Relaxed surfaces of Bi11LaAuTa3O28 (P1)

Miller indices refer to the conventional cell with roughly a = 7.9 Å, b = 10.9 Å, c = 7.6 Å, alpha = 89.9°, beta = 90.1°, gamma = 89.8°. A slab's termination, or an adsorbate's site, needn't be the most stable one. Unless it was free, the lattice is the bulk crystal's, which may come from another functional.

A (011) slab (2 Au, 22 Bi, 2 La, 56 O and 6 Ta atoms), relaxed in r2SCAN with the first 36 atoms held:
88
Lattice="7.859 0 0 0.0211 13.3284 0 0 0 27.4769" pbc="T T F"
O 4.03 2.341 11.485
O 1.43 11.99 11.715
O 6.338 12.085 11.777
Bi 5.881 9.915 12.006
Bi 2.154 3.362 12.135
Bi 2.107 9.96 12.148
Ta 4.009 6.629 12.211
Bi 7.645 6.556 12.175
Ta 0.133 13.326 12.191
Bi 5.859 3.332 12.324
Bi 4.423 13.221 12.31
O 6.332 1.155 12.688
O 1.279 1.395 12.739
O 0.098 4.531 12.665
O 4 11.028 12.87
O 5.53 7.458 13.226
O 2.653 7.476 13.252
O 4.059 4.979 13.395
O 0.1 12.639 14.082
O 1.445 10.051 14.262
O 6.439 10.21 14.341
O 4.24 0.039 14.513
O 0.108 6.627 14.655
O 2.599 3.108 14.769
O 5.566 3.178 14.854
Bi 2.05 1.006 15.279
Au 4.031 4.401 15.324
Bi 0.45 4.573 15.304
Bi 6.046 7.792 15.314
Bi 1.999 7.899 15.316
Ta 0.058 11.1 15.309
La 4.219 11.081 15.335
Bi 6.185 1.091 15.37
O 2.452 5.612 15.751
O 4.042 8.742 15.785
O 5.361 5.791 15.949
O 6.364 1.564 8.033
O 1.368 1.342 8.116
O 7.508 4.223 8.164
O 5.534 7.514 8.421
Bi 5.555 11.824 8.412
O 2.369 7.578 8.566
O 4.412 4.549 8.673
O 7.657 11.569 8.676
Ta 7.773 2.396 8.925
Au 3.925 8.766 8.94
Bi 2.066 5.371 9.017
Bi 0.573 8.934 8.991
La 4.369 2.134 9.146
Bi 6.106 5.631 9.069
Bi 1.475 12.734 9.158
O 2.43 10.053 9.359
O 5.338 10.101 9.589
O 4.505 13.161 9.637
O 0.131 6.427 9.725
O 1.567 3.298 9.988
O 0.165 0.687 10.325
O 6.446 2.928 10.261
O 2.796 5.676 10.995
O 0.166 9.121 11.047
O 5.723 5.762 11.176
O 4.119 8.26 11.302
O 0.265 1.893 16.263
O 1.634 11.942 16.316
O 6.526 11.945 16.428
O 0.15 9.486 16.536
O 3.007 1.208 17.212
O 3.987 4.027 17.27
O 0.082 4.448 17.422
O 5.77 1.186 17.513
O 4.182 10.996 17.723
O 6.118 7.934 17.79
Bi 5.747 5.445 18.161
Bi 7.671 2.289 18.362
Bi 2.294 5.203 18.435
Ta 7.832 9.053 18.39
Bi 2.044 12.285 18.432
Ta 4.072 2.117 18.594
Bi 4.47 9.021 18.607
Bi 5.98 12.437 18.584
O 0.866 7.51 18.705
O 0.146 13.281 18.737
O 3.961 6.421 18.863
O 1.209 10.376 18.936
O 5.681 3.214 19.034
O 6.32 9.94 19.334
O 2.713 3.195 19.368
O 4.24 0.654 19.666

A (011) slab (2 Au, 22 Bi, 2 La, 56 O and 6 Ta atoms), relaxed in r2SCAN with the first 36 atoms held:
88
Lattice="7.859 0 0 0.0211 13.3284 0 0 0 27.9846" pbc="T T F"
Bi 5.881 9.915 11.826
Bi 2.154 3.362 11.955
Ta 4.009 6.629 12.031
Bi 7.645 6.556 11.995
Bi 2.107 9.96 11.968
Ta 0.133 13.326 12.011
Bi 5.859 3.332 12.144
Bi 4.423 13.221 12.13
O 6.332 1.155 12.508
O 0.098 4.531 12.485
O 1.279 1.395 12.559
O 4 11.028 12.69
O 5.53 7.458 13.046
O 2.653 7.476 13.072
O 4.059 4.979 13.215
O 0.1 12.639 13.902
O 1.445 10.051 14.082
O 6.439 10.21 14.161
O 4.24 0.039 14.333
O 0.108 6.627 14.476
O 2.599 3.108 14.589
O 5.566 3.178 14.675
Bi 2.05 1.006 15.099
Au 4.031 4.401 15.144
Bi 0.45 4.573 15.124
Bi 6.046 7.792 15.134
Bi 1.999 7.899 15.136
Ta 0.058 11.1 15.13
Bi 6.185 1.091 15.19
La 4.219 11.081 15.155
O 2.452 5.612 15.572
O 4.042 8.742 15.605
O 5.361 5.791 15.769
O 0.29 1.882 16.047
O 1.63 11.955 16.082
O 6.487 12.01 16.167
O 6.765 2.047 7.704
O 1.823 1.399 8.278
O 2.507 7.705 8.392
O 5.492 7.666 8.368
O 4.142 4.548 8.616
O 0.176 11.193 8.685
Bi 2.11 5.557 8.835
Bi 6.022 5.719 8.845
Au 4.005 8.918 8.822
La 4.437 2.243 8.885
Bi 0.527 8.922 8.896
Ta 0.201 2.111 9.011
Bi 6.11 12.107 8.984
Bi 2.01 12.38 9.128
O 2.48 10.126 9.345
O 5.427 10.206 9.525
O 4.174 13.202 9.62
O 1.272 3.542 9.804
O 0.234 6.555 9.756
O 0.048 0.491 10.062
O 6.476 2.85 10.11
O 2.798 5.711 10.826
O 5.678 5.787 10.998
O 0.154 9.203 10.979
O 3.973 2.359 11.226
O 4.15 8.335 11.183
O 6.392 12.127 11.313
O 1.531 12.094 11.385
O 0.067 9.566 16.318
O 3.012 0.911 16.927
O 4.116 3.817 17.017
O 5.643 1.199 17.295
O 0.256 4.686 17.257
O 1.335 7.563 17.256
O 6.165 7.867 17.439
O 4.173 11.065 17.515
Bi 5.384 5.25 18.082
Bi 0.155 2.277 18.212
Bi 2.123 12.266 18.198
Ta 0.043 8.935 18.254
Bi 4.506 8.978 18.276
Bi 5.979 12.536 18.333
Ta 3.945 2.015 18.375
O 0.205 0.098 18.469
O 3.743 6.504 18.527
Bi 1.619 5.94 18.599
O 1.263 10.278 18.678
O 2.17 2.564 18.849
O 6.354 9.891 18.967
O 5.022 3.311 19.232
O 4.221 0.48 19.381
O 0.382 7.563 19.512

A (001) slab (2 Au, 22 Bi, 2 La, 56 O and 6 Ta atoms), relaxed in r2SCAN with the first 33 atoms held:
88
Lattice="7.859 0 0 0.0341 10.9021 0 0 0 29.5153" pbc="T T F"
Ta 0.037 5.389 12.006
La 4.198 5.387 12.038
Bi 7.658 10.77 12.05
Ta 4.022 10.851 12.037
O 1.609 6.636 12.294
O 6.466 6.729 12.332
O 2.632 1.24 12.403
O 5.509 1.211 12.392
O 0.111 9.395 13.614
O 4.021 3.731 13.75
Bi 1.978 2.772 13.85
Bi 6.025 2.683 13.909
O 0.072 4.861 13.945
O 4.043 6.924 13.906
Bi 2.168 8.133 13.851
O 0.087 1.351 14.039
Bi 5.872 8.217 14.023
O 4.072 10.181 13.954
O 2.43 1.15 15.52
O 1.292 6.87 15.476
O 5.34 1.41 15.578
O 6.345 6.644 15.572
Bi 0.429 0.043 15.75
Ta 0.125 5.411 15.83
Au 4.044 10.815 15.865
Bi 4.415 5.394 15.988
O 1.422 4.044 16.208
O 6.33 4.157 16.204
O 2.612 9.438 16.154
O 5.579 9.545 16.183
O 0.065 1.566 17.275
Bi 5.873 2.512 17.638
O 3.992 3.92 17.706
O 4.972 1.431 7.734
O 6.289 6.39 7.81
O 1.328 6.673 7.839
O 2.064 1.096 8.061
Bi 0.379 10.694 8.075
Au 3.741 10.822 8.056
Bi 4.451 5.287 8.176
O 2.322 9.431 8.238
O 5.356 9.654 8.349
Ta 0.07 5.48 8.384
O 1.149 3.924 8.52
O 6.222 4.029 8.551
Bi 5.581 2.258 9.505
O 7.479 1.325 9.628
O 4.118 6.571 9.845
Bi 2.015 7.991 9.806
Bi 5.961 8.336 9.831
O 0.157 9.373 9.843
Bi 1.944 2.567 9.938
O 3.931 3.672 9.858
O 0.065 6.078 10.136
O 4.176 0.876 10.31
O 2.981 9.377 11.391
O 1.462 3.988 11.723
O 6.409 4.132 11.696
O 5.738 9.641 11.674
O 4.211 6.772 17.643
Bi 2.126 2.669 17.727
Bi 1.982 8.067 17.74
Bi 6.175 8.124 17.747
O 4.002 0.432 17.814
O 0.092 5.855 17.821
O 0.218 9.243 17.767
O 2.606 9.431 19.441
O 6.423 4.04 19.483
O 1.655 4.059 19.495
O 5.583 9.452 19.479
Bi 7.673 0.073 19.688
La 4.079 5.447 19.68
Ta 3.992 0.025 19.778
Ta 0.08 5.512 19.806
O 5.578 1.156 20.086
O 2.723 1.37 20.106
O 1.509 6.796 20.069
O 6.492 6.762 20.087
O 0.165 1.779 21.001
O 4.004 7.297 21.126
O 4.074 3.765 21.198
O 0.053 9.523 21.163
Bi 1.955 2.996 21.398
Bi 6.198 2.996 21.375
Bi 2.213 8.489 21.357
Bi 5.805 8.458 21.418
O 0.093 4.672 21.527
O 4.043 10.094 21.515

A (100) slab (2 Au, 22 Bi, 2 La, 56 O and 6 Ta atoms), relaxed in r2SCAN with the first 42 atoms held:
88
Lattice="7.6559 0 0 0.0116 10.9022 0 0 0 31.0486" pbc="T T F"
Bi 3.96 0.096 12.507
O 5.526 1.469 12.821
O 2.033 4.924 12.806
Ta 0.091 5.45 12.844
Ta 3.922 5.477 12.762
O 5.862 6.002 12.796
O 1.54 9.294 12.793
O 5.961 9.511 12.821
O 2.309 1.586 13.006
Bi 0.017 10.817 13.165
O 7.393 3.988 14.007
O 0.473 6.813 14.145
O 3.672 6.933 14.154
O 4.212 4.224 14.33
Bi 5.773 8.085 14.708
Bi 2.04 2.843 14.77
Bi 1.995 8.221 14.823
Bi 5.769 2.723 14.881
O 7.445 9.704 15.163
O 0.415 1.414 15.317
O 4.329 9.617 15.37
O 3.586 1.581 15.679
Au 0.127 0.033 16.746
Ta 3.955 0.002 16.73
O 1.975 6.927 16.712
O 5.675 7.119 16.749
O 2.058 10.332 16.738
O 5.872 0.67 16.779
O 5.828 3.927 16.76
La 3.962 5.465 16.924
O 1.973 4.067 16.964
Bi 0.256 5.454 17.134
O 7.508 9.434 18.072
O 4.323 9.636 18.247
O 0.449 1.299 18.284
O 3.66 1.215 18.42
Bi 5.947 2.627 18.585
Bi 1.912 8.328 18.598
Bi 5.839 8.161 18.756
Bi 2.073 2.708 18.905
O 7.498 4.197 19.06
O 0.477 6.684 19.052
O 4.033 0.381 7.524
O 1.899 6.667 8.783
O 5.502 3.456 9.006
Bi 0.207 5.299 9.14
La 3.934 5.257 9.063
O 5.912 6.47 9.149
O 2.071 3.912 9.228
Ta 3.847 10.814 9.175
O 7.507 8.846 9.508
O 4.22 8.96 9.521
O 1.964 10.517 9.53
Au 7.663 10.794 9.773
O 5.74 0.277 10.079
O 0.146 1.765 10.291
Bi 1.895 8.083 10.378
O 3.698 1.409 10.588
Bi 5.839 7.957 10.622
Bi 5.796 2.549 10.759
Bi 1.928 2.902 11.067
O 0.429 6.466 11.108
O 3.636 6.568 11.197
O 7.328 4.05 11.297
O 4.286 3.996 11.471
O 4.201 4.13 19.092
O 3.595 6.695 19.097
Ta 3.913 5.443 20.623
O 5.853 5.977 20.64
Ta 0.059 5.552 20.657
O 5.882 9.42 20.716
Bi 3.95 10.83 20.655
O 1.991 4.735 20.801
O 1.958 9.39 20.851
O 2.349 1.693 21.11
O 5.671 1.402 21.247
Bi 0.047 0.141 21.289
O 0.528 6.948 21.799
O 4.378 4.053 21.912
O 3.517 6.888 21.861
O 7.415 4.056 21.963
Bi 1.801 3.122 22.509
Bi 2.119 8.308 22.639
Bi 5.781 8.456 22.581
O 4.062 9.728 22.705
Bi 5.887 2.783 22.808
O 0.259 1.658 22.895
O 7.437 9.731 22.934

A (01-1) slab (2 Au, 22 Bi, 2 La, 56 O and 6 Ta atoms), relaxed in r2SCAN with the first 37 atoms held:
88
Lattice="7.859 0 0 0.0472 13.3151 0 0 0 27.9796" pbc="T T F"
O 4.025 2.781 11.664
O 0.064 1.942 11.838
O 5.327 5.459 11.768
O 2.417 5.212 11.869
O 3.979 8.736 12.066
O 1.609 12.241 12.344
O 6.466 12.339 12.322
Bi 0.416 4.439 12.694
Bi 2.12 1.047 12.757
Bi 5.825 1.214 12.85
Bi 5.86 7.545 12.819
Bi 2.086 7.694 12.824
Ta 7.896 11.055 12.826
Au 3.997 4.399 12.863
La 4.198 11.072 12.853
O 0.052 6.562 13.066
O 6.418 9.842 13.334
O 3.995 0.088 13.497
O 1.424 9.713 13.457
O 2.565 3.438 13.891
O 5.532 3.542 13.854
O 3.995 5.995 14.088
O 0.072 11.738 14.715
O 1.245 0.947 14.813
O 6.298 0.818 15.021
O 4.021 10.702 15.205
O 0.256 4.394 15.539
O 2.632 7.889 15.536
O 5.509 7.859 15.544
Bi 1.978 9.974 15.839
Bi 6.025 9.936 15.939
Ta 0.125 13.272 15.942
Bi 2.016 3.204 16.042
Bi 6.151 3.318 15.992
Ta 3.988 6.623 15.979
Bi 7.624 6.564 16.036
Bi 4.368 0.034 16.081
O 4.082 1.389 7.98
O 1.182 9.373 8.433
O 7.471 6.854 8.726
O 6.224 9.683 9.05
O 4.237 6.327 9.213
O 2.62 3.465 9.321
O 5.627 3.573 9.311
Ta 7.883 8.644 9.548
O 0.29 13.223 9.532
Ta 4.052 2.15 9.555
Bi 2.167 5.455 9.63
Bi 7.559 2.059 9.757
Bi 6.076 5.582 9.774
Bi 4.351 8.858 9.829
Bi 6.291 11.945 9.901
Bi 2.051 12.166 9.969
O 5.704 1.063 10.258
O 2.906 0.703 10.429
O 0.041 4.729 10.52
O 4.243 11.066 10.514
O 6.139 7.755 10.73
O 1.324 7.961 10.836
O 7.886 10.497 10.913
O 5.707 5.433 16.172
O 2.73 5.174 16.611
O 4.152 2.166 16.692
O 0.108 8.969 16.861
O 1.475 12.464 17.042
O 0.087 1.614 17.119
O 6.391 12.568 17.084
O 4.232 6.711 17.912
O 7.586 6.543 18.148
O 2.37 9.936 18.108
O 5.313 10.151 18.078
O 6.277 3.345 18.312
O 4.06 13.219 18.348
Ta 7.819 2.156 18.942
Bi 2.28 5.617 18.914
Bi 0.458 8.936 18.987
Au 3.909 9.009 19.025
La 4.364 2.262 19.108
Bi 5.944 11.972 19.124
Bi 2.078 12.244 19.091
O 1.063 3.635 19.233
O 0.095 11.181 19.245
Bi 5.753 6.076 19.324
O 1.372 0.928 19.444
O 3.898 4.521 19.652
O 2.41 7.892 19.719
O 6.394 1.258 19.871
O 5.429 8.074 19.932
